Relaxed point defects in AgVO3 (Cm)

Each is one defect in a periodic cell, named by the atoms that it adds and removes. Nearby atoms may have rearranged, and its site needn't be the most stable one. Unless it was free, the lattice is the bulk crystal's, which may come from another functional.

Ir in place of one V atom (Ag16IrO48V15, charge -2), loosely relaxed in r2SCAN:
80
Lattice="-9.0528 -5.3292 0.0014 -7.0296 1.7764 -7.7507 2.0232 -7.1055 -7.7521" pbc="T T T"
V -10.964 -8.875 -14.718
O -12.656 -8.888 -14.588
O -6.337 -5.31 -13.398
V -7.993 -5.324 -13.171
V -7.917 -8.844 -13.13
O -10.417 -8.868 -12.656
O -8.328 -7.069 -12.716
Ag -13.92 -8.876 -12.643
Ag -4.859 -7.069 -12.582
V -10.768 -10.665 -12.177
V -10.773 -7.096 -12.157
O -12.429 -7.112 -11.9
O -3.343 -5.327 -11.823
O -7.967 -8.73 -11.058
O -8.084 -5.293 -11.069
O -9.952 -10.668 -10.66
Ir -7.921 -10.666 -10.671
O -6.106 -3.54 -10.67
O -10.083 -7.065 -10.627
O -6.044 -6.938 -10.566
O -10.137 -3.536 -10.64
V -7.806 -3.541 -10.561
V -7.76 -7.032 -10.481
Ag -4.841 -8.933 -9.799
Ag -13.774 -7.113 -9.798
Ag -4.719 -5.294 -9.785
O -8.074 -3.535 -8.888
O -8.059 -7.032 -8.813
O -8.072 -0.061 -8.826
O -7.886 -10.674 -8.689
O -3.741 -7.204 -8.713
O -12.782 -5.239 -8.678
O -3.775 -3.53 -8.718
Ag -10.521 -7.124 -8.452
Ag -10.598 -3.517 -8.466
Ag -1.094 -5.323 -8.314
Ag -6.949 -8.908 -7.771
Ag -15.999 -3.546 -7.756
Ag -7.012 -5.307 -7.724
Ag -7.015 -1.78 -7.718
V -4.021 -7.129 -7.047
O -1.636 -7.101 -6.993
V -13.066 -5.316 -7.006
O -10.672 -5.335 -6.996
V -4.036 -3.564 -7.033
O -1.701 -3.566 -7.001
O -5.728 -7.155 -6.939
O -5.749 -3.553 -6.9
O -10.632 -1.769 -6.94
O -5.721 0.04 -6.911
O -3.765 -5.342 -6.603
O -3.757 -1.774 -6.59
O -3.677 -8.868 -6.526
O -12.732 -3.564 -6.469
O -8.393 -8.89 -5.695
O -8.331 -5.459 -5.7
O -8.293 -1.691 -5.653
V -9.978 -5.394 -5.433
V -0.988 -3.564 -5.436
O -10.41 -7.145 -5.007
O -3.448 -7.097 -4.952
O -10.267 -3.568 -4.994
O -3.505 -3.562 -4.974
Ag -6.898 -7.145 -4.859
O -1.354 -5.326 -4.948
Ag -6.892 -3.564 -4.888
O -3.415 -0.02 -4.936
V -3.787 -5.339 -4.423
V -3.769 -1.781 -4.417
O -5.437 -5.378 -4.17
O -5.417 -1.725 -4.15
O -10.001 -5.485 -3.346
O -1.06 -3.57 -3.346
O -7.944 -3.57 -2.922
O -3.07 -1.808 -2.892
O -8.077 -7.258 -2.828
V -0.744 -1.838 -2.742
Ag -6.858 -5.306 -2.039
O -5.655 -3.578 -0.881
Ag -3.546 -1.786 -0.72

Ir in place of one V atom (Ag16IrO48V15, atomic moments summing to 1.9 μB), loosely relaxed in r2SCAN:
80
Lattice="-9.0528 -5.3292 0.0014 -7.0296 1.7764 -7.7507 2.0232 -7.1055 -7.7521" pbc="T T T"
V -11.024 -8.875 -14.745
O -6.306 -5.3 -13.413
V -7.943 -8.82 -13.164
V -7.961 -5.31 -13.181
O -10.423 -8.874 -12.672
O -8.308 -7.072 -12.727
Ag -13.909 -8.876 -12.614
Ag -4.854 -7.075 -12.613
V -10.773 -10.658 -12.192
V -10.779 -7.094 -12.152
O -12.432 -7.122 -11.89
O -3.339 -5.319 -11.84
O -7.989 -8.748 -11.052
O -8.041 -5.31 -11.068
O -10.118 -3.545 -10.651
O -9.977 -10.658 -10.648
Ir -7.924 -10.662 -10.627
O -10.082 -7.063 -10.63
O -6.015 -6.998 -10.573
O -6.075 -3.548 -10.623
V -7.726 -7.036 -10.489
V -7.777 -3.551 -10.546
Ag -4.807 -8.906 -9.825
Ag -13.735 -7.113 -9.796
Ag -4.706 -5.304 -9.786
O -8.062 -3.552 -8.879
O -8.029 -7.064 -8.825
O -8.038 -0.048 -8.829
O -8.036 -10.662 -8.735
O -3.715 -7.162 -8.7
O -12.759 -5.253 -8.661
O -3.736 -3.544 -8.696
Ag -10.53 -7.105 -8.458
Ag -10.545 -3.562 -8.474
Ag -1.41 -5.33 -8.419
Ag -7.018 -8.907 -7.769
Ag -7.014 -5.316 -7.718
Ag -7.011 -1.787 -7.722
V -4.027 -7.123 -7.035
O -1.611 -7.104 -6.993
V -13.077 -5.324 -7
O -10.643 -5.319 -6.967
V -4.032 -3.558 -7.019
O -1.648 -3.556 -6.995
O -10.646 -1.801 -6.969
O -5.69 -10.663 -6.881
O -5.728 -7.153 -6.95
O -5.738 -3.549 -6.915
O -5.725 0.041 -6.922
O -3.755 -5.339 -6.584
O -3.745 -1.767 -6.572
O -3.7 -8.885 -6.549
O -12.759 -3.553 -6.471
O -8.349 -8.904 -5.687
O -8.309 -5.4 -5.653
O -8.313 -1.72 -5.657
V -9.963 -5.398 -5.412
V -0.945 -3.571 -5.436
O -10.343 -7.141 -4.976
O -3.466 -7.102 -4.96
O -3.481 -3.556 -4.969
Ag -6.873 -7.143 -4.875
O -1.313 -5.329 -4.946
O -10.248 -3.557 -4.908
Ag -6.905 -3.549 -4.894
O -3.422 -0.009 -4.93
V -3.788 -5.333 -4.421
V -3.777 -1.787 -4.405
O -5.44 -5.34 -4.158
O -5.43 -1.757 -4.147
O -10.021 -5.469 -3.301
O -1.017 -3.571 -3.324
O -8.039 -3.557 -2.924
O -3.077 -1.814 -2.888
O -8.04 -7.213 -2.82
V -0.697 -1.85 -2.741
Ag -6.837 -5.317 -2.079
O -5.736 -3.579 -0.91
Ag -3.517 -1.783 -0.714
Ag -9.048 -5.318 -0.012

Ir in place of one V atom (Ag16IrO48V15, charge +2, atomic moments summing to 1.9 μB), loosely relaxed in r2SCAN:
80
Lattice="-9.0528 -5.3292 0.0014 -7.0296 1.7764 -7.7507 2.0232 -7.1055 -7.7521" pbc="T T T"
V -11.065 -8.874 -14.769
O -6.302 -5.308 -13.439
V -7.955 -5.314 -13.195
O -10.395 -8.886 -12.669
O -8.303 -7.083 -12.718
Ag -13.903 -8.876 -12.608
Ag -4.856 -7.068 -12.598
V -10.751 -10.652 -12.187
V -10.766 -7.098 -12.146
O -12.41 -7.137 -11.858
O -3.306 -5.315 -11.81
O -7.985 -5.328 -11.052
O -7.993 -8.789 -11.029
Ir -7.879 -10.659 -10.654
O -10.085 -3.551 -10.653
O -9.92 -10.667 -10.633
O -10.033 -7.066 -10.633
O -6.021 -7.102 -10.559
O -6.048 -3.551 -10.623
V -7.759 -7.045 -10.486
V -7.755 -3.554 -10.542
Ag -4.849 -8.879 -9.813
Ag -13.783 -7.109 -9.795
Ag -4.745 -5.319 -9.792
O -8.04 -3.556 -8.879
O -7.959 -10.661 -8.773
O -8.03 -7.09 -8.824
O -8.03 -0.024 -8.833
O -3.756 -7.186 -8.696
O -12.799 -5.254 -8.667
O -3.748 -3.544 -8.688
Ag -10.567 -7.128 -8.48
Ag -1.473 -5.334 -8.454
Ag -10.52 -3.562 -8.49
Ag -7.049 -8.895 -7.743
Ag -7.022 -5.324 -7.712
Ag -7.03 -1.784 -7.717
V -4.046 -7.12 -7.017
O -1.622 -7.101 -6.997
V -13.102 -5.323 -7
O -10.619 -5.323 -7.002
V -4.042 -3.553 -7.014
O -1.648 -3.565 -6.996
O -10.65 -1.793 -7.011
O -5.732 -10.667 -6.886
O -5.746 -7.166 -6.92
O -5.747 -3.541 -6.905
O -5.747 0.049 -6.905
O -3.772 -5.344 -6.588
O -3.755 -1.756 -6.568
O -3.727 -8.905 -6.535
O -12.778 -3.536 -6.487
O -8.349 -8.899 -5.693
O -8.323 -1.73 -5.664
O -8.3 -5.39 -5.648
V -9.961 -5.401 -5.45
V -9.981 -1.712 -5.458
V -0.945 -3.572 -5.442
O -10.334 -7.13 -4.959
O -3.465 -7.105 -4.96
O -3.465 -3.554 -4.966
Ag -6.865 -7.15 -4.853
O -1.292 -5.334 -4.932
O -10.23 -3.558 -4.922
Ag -6.886 -3.562 -4.89
O -3.404 0.008 -4.94
V -3.779 -5.333 -4.411
V -3.767 -1.783 -4.405
O -5.431 -5.33 -4.129
O -5.416 -1.764 -4.126
O -10 -5.427 -3.276
O -0.98 -3.565 -3.303
O -8.021 -3.53 -2.894
O -3.04 -1.798 -2.894
O -8.045 -7.147 -2.818
V -0.72 -1.849 -2.746
Ag -6.83 -5.324 -2.089
O -5.826 -3.517 -0.956
Ag -3.537 -1.748 -0.738
Ag -9.055 -5.325 -0.009

Ir in place of one V atom (Ag16IrO48V15, charge +4), loosely relaxed in r2SCAN:
80
Lattice="-9.0528 -5.3292 0.0014 -7.0296 1.7764 -7.7507 2.0232 -7.1055 -7.7521" pbc="T T T"
V -11.091 -8.883 -14.762
O -6.292 -5.301 -13.49
V -7.942 -5.312 -13.223
O -8.267 -7.088 -12.73
Ag -13.907 -8.87 -12.623
O -10.353 -8.893 -12.647
Ag -4.857 -7.069 -12.593
V -10.723 -10.646 -12.153
V -10.764 -7.106 -12.125
O -12.401 -7.159 -11.815
O -3.268 -5.31 -11.763
O -7.958 -5.331 -11.069
O -7.93 -8.807 -11.044
O -10.081 -3.553 -10.658
O -6.026 -3.556 -10.654
O -9.855 -10.677 -10.601
O -9.986 -7.069 -10.631
O -5.983 -7.1 -10.603
V -7.738 -3.558 -10.564
V -7.738 -7.045 -10.524
Ag -4.82 -8.884 -9.827
Ag -4.784 -5.319 -9.775
Ag -4.765 -1.791 -9.779
O -7.989 -7.139 -8.854
O -8.019 -3.562 -8.901
O -7.839 -10.668 -8.806
O -3.807 -7.186 -8.67
O -3.81 -3.549 -8.664
O -12.848 -5.262 -8.639
Ag -10.565 -7.125 -8.497
Ag -1.533 -5.345 -8.479
Ag -10.483 -3.541 -8.495
Ag -7.022 -8.896 -7.789
Ag -7.049 -5.346 -7.732
Ag -7.054 -1.765 -7.745
V -4.086 -7.125 -6.99
O -1.644 -7.106 -7.009
V -13.139 -5.317 -6.976
O -10.611 -5.325 -7.027
V -4.089 -3.551 -6.99
O -1.678 -3.571 -7.024
O -10.644 -1.785 -7.031
O -5.785 -10.692 -6.898
O -5.796 -7.21 -6.882
O -5.808 -3.543 -6.864
O -5.799 0.104 -6.862
O -3.827 -5.349 -6.589
O -3.806 -1.746 -6.565
O -3.764 -8.93 -6.518
O -12.788 -3.525 -6.468
O -8.357 -8.917 -5.751
O -8.292 -5.372 -5.655
O -8.306 -1.775 -5.673
V -9.964 -5.41 -5.478
V -0.951 -3.584 -5.481
V -9.98 -1.712 -5.481
O -10.32 -7.136 -4.975
O -3.486 -7.111 -4.957
O -1.294 -5.338 -4.951
O -3.461 -3.553 -4.973
Ag -6.875 -7.149 -4.853
O -10.205 -3.564 -4.918
Ag -6.9 -3.533 -4.913
O -3.377 0.011 -4.939
V -3.788 -5.331 -4.405
V -3.755 -1.782 -4.396
O -5.448 -5.288 -4.129
O -5.408 -1.764 -4.118
O -9.956 -5.429 -3.28
O -0.953 -3.564 -3.313
O -7.973 -3.556 -3.001
O -8.004 -7.152 -2.855
Ir -9.85 -3.564 -2.932
O -3.014 -1.807 -2.893
V -0.69 -1.854 -2.778
Ag -6.798 -5.331 -2.088
O -0.955 -1.735 -1.105
O -5.873 -3.523 -0.953
Ag -3.527 -1.714 -0.756
Ag -9.012 -5.326 -0.071

Ir in place of one V atom (Ag16IrO48V15, charge -4), loosely relaxed in r2SCAN:
80
Lattice="-9.0528 -5.3292 0.0014 -7.0296 1.7764 -7.7507 2.0232 -7.1055 -7.7521" pbc="T T T"
V -10.914 -8.88 -14.736
O -12.611 -8.89 -14.619
O -6.338 -5.384 -13.393
V -7.985 -5.353 -13.111
Ag -13.954 -8.862 -12.736
Ag -4.84 -7.161 -12.699
O -10.491 -8.887 -12.642
O -8.317 -7.123 -12.581
V -10.832 -10.662 -12.148
V -10.813 -7.119 -12.122
O -3.469 -5.338 -12.077
O -12.473 -7.118 -11.872
O -8.072 -5.293 -11.074
O -7.858 -8.884 -11.024
O -5.998 -6.947 -10.656
O -6.078 -3.527 -10.682
O -10.383 -10.639 -10.574
O -10.119 -7.14 -10.598
V -7.699 -7.098 -10.579
O -10.114 -3.509 -10.614
V -7.788 -3.528 -10.581
Ag -4.691 -5.268 -9.87
Ag -4.662 -8.805 -9.774
Ag -13.792 -7.088 -9.815
Ir -7.39 -10.396 -9.725
O -8.018 -6.992 -8.892
O -8.051 -3.509 -8.897
O -12.736 -5.247 -8.766
O -3.73 -7.086 -8.657
O -3.706 -3.546 -8.744
O -8.464 -11.103 -8.434
Ag -10.355 -7.083 -8.376
Ag -1.636 -5.447 -8.42
Ag -10.519 -3.495 -8.394
Ag -6.805 -8.79 -7.754
Ag -7.002 -5.29 -7.758
Ag -15.942 -3.6 -7.758
Ag -6.964 -1.756 -7.778
V -12.974 -5.31 -7.078
V -3.954 -3.548 -7.052
V -3.996 -7.113 -6.961
O -5.693 -3.558 -6.958
O -1.716 -3.567 -6.991
O -5.65 0.025 -6.99
O -1.699 -7.194 -6.903
O -10.742 -5.365 -6.946
O -10.695 -1.694 -6.882
O -5.71 -7.067 -6.823
O -12.7 -3.564 -6.599
O -3.725 -1.763 -6.59
O -3.714 -8.858 -6.471
O -3.711 -5.334 -6.535
O -8.38 -8.869 -5.718
O -8.382 -5.317 -5.678
O -8.317 -1.799 -5.692
V -0.975 -3.55 -5.43
V -10.02 -5.273 -5.336
V -9.951 -1.822 -5.314
O -10.395 -7.129 -4.961
O -1.313 -5.337 -4.959
O -10.435 -3.542 -5.039
Ag -6.859 -3.545 -4.995
O -3.456 -3.549 -4.955
Ag -6.918 -7.071 -4.87
O -3.472 -7.098 -4.872
O -3.442 0.009 -4.926
V -3.774 -5.312 -4.396
V -3.741 -1.76 -4.434
O -5.396 -1.745 -4.178
O -5.426 -5.314 -4.14
O -10.009 -5.396 -3.363
O -1.03 -3.571 -3.379
O -7.744 -3.371 -2.995
O -8.08 -7.179 -2.922
O -3.063 -1.782 -2.895
V -0.755 -1.739 -2.86
Ag -6.853 -5.256 -2.069
O -1.031 -1.851 -1.172
O -5.596 -3.518 -0.903
Ag -3.439 -1.807 -0.702

Ir in place of one V atom (Ag16IrO48V15, charge -3, atomic moments summing to 0.9 μB), loosely relaxed in r2SCAN:
80
Lattice="-9.0528 -5.3292 0.0014 -7.0296 1.7764 -7.7507 2.0232 -7.1055 -7.7521" pbc="T T T"
Ag -13.987 -10.672 -15.424
V -10.973 -8.838 -14.811
O -6.278 -5.294 -13.379
V -7.946 -8.848 -13.121
V -7.934 -5.311 -13.139
O -10.422 -8.723 -12.726
Ag -13.778 -8.941 -12.59
O -8.237 -7.068 -12.623
Ag -4.762 -7.068 -12.613
Ir -10.47 -10.664 -12.338
V -10.836 -7.051 -12.14
O -3.363 -5.35 -11.99
O -12.503 -7.005 -11.893
O -7.994 -8.861 -11.019
O -8.036 -5.312 -11.021
O -10.135 -7.057 -10.618
O -6.037 -7.056 -10.594
O -6.064 -3.554 -10.578
O -10.145 -3.533 -10.632
O -9.849 -10.657 -10.489
V -7.727 -7.105 -10.546
V -7.75 -3.554 -10.526
V -7.958 -10.666 -10.355
Ag -4.21 -5.341 -9.959
Ag -4.85 -8.938 -9.858
Ag -13.811 -7.106 -9.841
O -8.054 -7.111 -8.868
O -8.085 -3.546 -8.851
O -12.733 -5.313 -8.764
O -8.039 -10.664 -8.669
O -3.691 -7.227 -8.723
O -3.715 -3.491 -8.687
Ag -10.523 -7.172 -8.455
Ag -1.657 -5.328 -8.498
Ag -10.549 -3.526 -8.429
Ag -6.99 -8.856 -7.696
Ag -7.128 -5.334 -7.737
Ag -7.08 -1.785 -7.734
V -4.025 -7.103 -7.058
V -13.057 -5.375 -7.093
O -5.656 -10.62 -6.985
O -5.73 -7.048 -6.973
O -10.679 -5.387 -6.994
V -4.079 -3.57 -7.025
O -1.507 -3.568 -6.953
O -10.675 -1.729 -6.953
O -5.72 -0.059 -7.021
O -1.591 -7.095 -6.949
O -5.776 -3.606 -6.932
O -3.737 -8.825 -6.572
O -3.692 -5.327 -6.611
O -12.793 -3.586 -6.626
O -3.763 -1.822 -6.606
O -8.249 -8.947 -5.576
O -8.371 -5.309 -5.626
O -8.305 -1.765 -5.604
V -10.039 -5.351 -5.398
V -0.861 -3.575 -5.384
O -3.44 -7.074 -4.959
O -10.41 -3.553 -4.967
O -3.461 -3.574 -4.988
O -3.345 -0.167 -5
O -10.248 -7.148 -4.905
Ag -6.908 -7.061 -4.895
O -1.269 -5.321 -4.882
Ag -6.968 -3.571 -4.816
V -3.772 -5.329 -4.417
V -3.805 -1.826 -4.404
O -5.432 -5.333 -4.188
O -5.465 -1.839 -4.138
O -10.049 -5.357 -3.278
O -0.998 -3.564 -3.268
O -3.075 -1.832 -2.891
O -8.09 -7.127 -2.833
O -8.201 -3.58 -2.814
V -0.75 -1.769 -2.782
Ag -6.824 -5.284 -2.08
O -1.053 -1.762 -1.11
O -5.637 -3.533 -0.986
Ag -3.519 -1.74 -0.71

Ir in place of one V atom (Ag16IrO48V15, charge -1, atomic moments summing to 0.9 μB), loosely relaxed in r2SCAN:
80
Lattice="-9.0528 -5.3292 0.0014 -7.0296 1.7764 -7.7507 2.0232 -7.1055 -7.7521" pbc="T T T"
V -11.002 -8.879 -14.729
O -6.337 -5.3 -13.4
V -7.991 -5.315 -13.175
V -7.921 -8.821 -13.145
O -10.426 -8.872 -12.664
O -8.328 -7.07 -12.724
Ag -13.919 -8.873 -12.633
Ag -4.855 -7.066 -12.595
V -10.773 -10.662 -12.179
V -10.776 -7.095 -12.156
O -12.431 -7.113 -11.897
O -3.342 -5.329 -11.823
O -7.961 -8.729 -11.061
O -8.079 -5.298 -11.071
O -9.95 -10.665 -10.661
O -6.1 -3.544 -10.662
Ir -7.91 -10.669 -10.641
O -10.083 -7.067 -10.629
O -6.036 -6.943 -10.576
O -10.136 -3.54 -10.646
V -7.799 -3.546 -10.557
V -7.748 -7.03 -10.484
Ag -4.811 -8.914 -9.831
Ag -13.754 -7.118 -9.796
Ag -4.717 -5.295 -9.783
O -8.066 -3.542 -8.885
O -8.046 -7.039 -8.817
O -8.057 -0.065 -8.816
O -7.964 -10.668 -8.705
O -3.734 -7.198 -8.711
O -12.765 -5.242 -8.667
O -3.759 -3.537 -8.718
Ag -10.584 -3.529 -8.477
Ag -10.518 -7.1 -8.45
Ag -1.201 -5.328 -8.338
Ag -6.987 -8.898 -7.756
Ag -7.007 -5.306 -7.72
Ag -16.045 -3.554 -7.743
Ag -7.003 -1.791 -7.72
V -4.021 -7.128 -7.046
O -1.635 -7.112 -6.996
V -13.068 -5.321 -7
O -10.653 -5.31 -6.976
V -4.025 -3.562 -7.036
O -1.691 -3.558 -7.004
O -5.668 -10.668 -6.867
O -5.726 -7.149 -6.942
O -5.734 -3.551 -6.906
O -10.639 -1.795 -6.947
O -5.719 0.033 -6.914
O -3.754 -5.34 -6.604
O -3.742 -1.771 -6.585
O -3.695 -8.88 -6.535
O -12.751 -3.56 -6.463
O -8.39 -8.893 -5.69
O -8.317 -5.44 -5.677
O -8.295 -1.693 -5.66
V -9.967 -5.399 -5.418
V -0.984 -3.563 -5.436
O -10.397 -7.14 -5.003
O -3.452 -7.098 -4.958
O -1.351 -5.325 -4.951
O -3.487 -3.56 -4.973
Ag -6.888 -7.149 -4.862
O -10.229 -3.558 -4.927
Ag -6.898 -3.552 -4.889
O -3.41 -0.014 -4.933
V -3.785 -5.335 -4.427
V -3.763 -1.783 -4.414
O -5.438 -5.354 -4.179
O -5.415 -1.741 -4.157
O -9.993 -5.495 -3.324
O -1.05 -3.569 -3.34
O -8 -3.564 -2.925
O -3.07 -1.81 -2.889
O -8.06 -7.257 -2.817
V -0.723 -1.849 -2.728
Ag -6.829 -5.322 -2.072
O -5.696 -3.585 -0.892
Ag -3.548 -1.803 -0.721

Ir in place of one V atom (Ag16IrO48V15, charge +1, atomic moments summing to 2.8 μB), loosely relaxed in r2SCAN:
80
Lattice="-9.0528 -5.3292 0.0014 -7.0296 1.7764 -7.7507 2.0232 -7.1055 -7.7521" pbc="T T T"
V -11.057 -8.879 -14.754
O -6.305 -5.304 -13.419
V -7.947 -8.818 -13.188
V -7.959 -5.311 -13.182
O -10.42 -8.883 -12.672
O -8.306 -7.079 -12.716
Ag -13.91 -8.876 -12.602
Ag -4.854 -7.072 -12.605
V -10.766 -10.655 -12.188
V -10.776 -7.095 -12.152
O -12.425 -7.123 -11.882
O -3.327 -5.322 -11.829
O -8.024 -5.317 -11.055
O -8.004 -8.775 -11.046
O -10.104 -3.546 -10.653
O -9.956 -10.66 -10.636
Ir -7.903 -10.66 -10.638
O -10.067 -7.066 -10.633
O -6.03 -7.05 -10.573
O -6.067 -3.551 -10.617
V -7.745 -7.041 -10.496
V -7.768 -3.551 -10.538
Ag -4.787 -8.891 -9.834
Ag -13.752 -7.104 -9.802
Ag -4.723 -5.317 -9.792
O -8.054 -3.554 -8.873
O -7.981 -10.659 -8.764
O -8.031 -7.089 -8.831
O -8.038 -0.019 -8.832
O -3.721 -7.161 -8.695
O -12.768 -5.259 -8.659
O -3.74 -3.544 -8.695
Ag -10.551 -7.11 -8.47
Ag -10.542 -3.566 -8.484
Ag -1.443 -5.332 -8.432
Ag -7.02 -8.892 -7.752
Ag -7.021 -5.322 -7.717
Ag -7.022 -1.783 -7.722
V -4.03 -7.12 -7.028
O -1.611 -7.104 -6.991
V -13.086 -5.329 -6.999
O -10.631 -5.32 -6.981
V -4.035 -3.558 -7.022
O -1.642 -3.559 -6.995
O -10.645 -1.798 -6.988
O -5.727 -10.667 -6.887
O -5.731 -7.15 -6.94
O -5.739 -3.548 -6.915
O -5.733 0.035 -6.914
O -3.755 -5.339 -6.585
O -3.743 -1.764 -6.569
O -3.714 -8.899 -6.549
O -12.77 -3.546 -6.479
O -8.348 -8.897 -5.689
O -8.314 -1.724 -5.659
O -8.304 -5.399 -5.649
V -9.961 -5.4 -5.43
V -0.943 -3.57 -5.437
O -10.342 -7.134 -4.962
O -3.461 -7.104 -4.962
O -3.469 -3.555 -4.967
Ag -6.869 -7.146 -4.862
O -1.3 -5.328 -4.936
O -10.236 -3.557 -4.913
Ag -6.896 -3.548 -4.892
O -3.414 0.001 -4.933
V -3.782 -5.332 -4.419
V -3.77 -1.787 -4.406
O -5.435 -5.332 -4.15
O -5.421 -1.762 -4.142
O -10.028 -5.441 -3.292
O -0.998 -3.564 -3.307
O -8.042 -3.552 -2.907
O -3.063 -1.808 -2.89
O -8.053 -7.163 -2.816
V -0.714 -1.845 -2.745
Ag -6.815 -5.325 -2.086
O -5.779 -3.572 -0.925
Ag -3.536 -1.773 -0.725
Ag -9.049 -5.328 0

Ir in place of one V atom (Ag16IrO48V15, charge +3, atomic moments summing to 0.9 μB), loosely relaxed in r2SCAN:
80
Lattice="-9.0528 -5.3292 0.0014 -7.0296 1.7764 -7.7507 2.0232 -7.1055 -7.7521" pbc="T T T"
V -11.081 -8.877 -14.762
O -6.301 -5.306 -13.451
V -7.955 -5.311 -13.206
O -10.385 -8.889 -12.66
O -8.299 -7.083 -12.729
Ag -13.906 -8.877 -12.613
Ag -4.857 -7.062 -12.605
V -10.751 -10.65 -12.177
V -10.765 -7.099 -12.135
O -12.41 -7.14 -11.84
O -3.302 -5.316 -11.791
O -7.972 -5.329 -11.057
O -7.968 -8.789 -11.04
Ir -7.862 -10.662 -10.674
O -9.898 -10.669 -10.63
O -10.017 -7.067 -10.629
O -6 -7.101 -10.576
O -10.082 -3.55 -10.649
V -7.746 -3.555 -10.552
O -6.035 -3.552 -10.637
V -7.747 -7.043 -10.494
Ag -4.842 -8.875 -9.808
Ag -13.797 -7.114 -9.784
Ag -4.766 -5.317 -9.777
O -8.026 -3.557 -8.888
O -7.952 -10.659 -8.798
O -8.01 -7.091 -8.83
O -8.023 -0.029 -8.838
O -3.776 -7.186 -8.681
O -12.806 -5.254 -8.653
O -3.777 -3.548 -8.671
Ag -10.565 -7.122 -8.483
Ag -1.486 -5.335 -8.46
Ag -10.506 -3.557 -8.489
Ag -7.047 -8.901 -7.752
Ag -7.018 -5.328 -7.723
Ag -7.021 -1.783 -7.732
V -4.061 -7.122 -7
O -1.629 -7.098 -7.005
V -13.112 -5.322 -6.988
O -10.61 -5.32 -7.004
V -4.058 -3.554 -6.995
O -1.662 -3.566 -7.006
O -10.655 -1.792 -7.019
O -5.752 -10.671 -6.88
O -5.765 -7.17 -6.9
O -5.776 -3.546 -6.873
O -5.761 0.056 -6.893
O -3.791 -5.344 -6.583
O -3.77 -1.756 -6.564
O -3.742 -8.911 -6.527
O -12.788 -3.533 -6.476
O -8.35 -8.906 -5.713
O -8.315 -1.739 -5.671
O -8.284 -5.382 -5.644
V -9.952 -5.407 -5.455
V -0.946 -3.576 -5.457
V -9.981 -1.705 -5.469
O -10.328 -7.132 -4.969
O -3.472 -7.104 -4.953
O -3.464 -3.554 -4.962
O -1.293 -5.334 -4.939
O -10.206 -3.559 -4.917
Ag -6.888 -3.527 -4.89
O -3.396 0.009 -4.938
Ag -6.865 -7.152 -4.847
V -3.786 -5.33 -4.4
V -3.763 -1.782 -4.4
O -5.442 -5.308 -4.12
O -5.416 -1.763 -4.125
O -9.989 -5.433 -3.278
O -0.961 -3.563 -3.311
O -8.002 -3.55 -2.936
O -3.031 -1.802 -2.892
O -8.024 -7.138 -2.818
V -0.71 -1.85 -2.751
Ag -6.841 -5.331 -2.058
O -5.86 -3.526 -0.958
Ag -3.543 -1.737 -0.745
Ag -0.019 0.002 -0.02
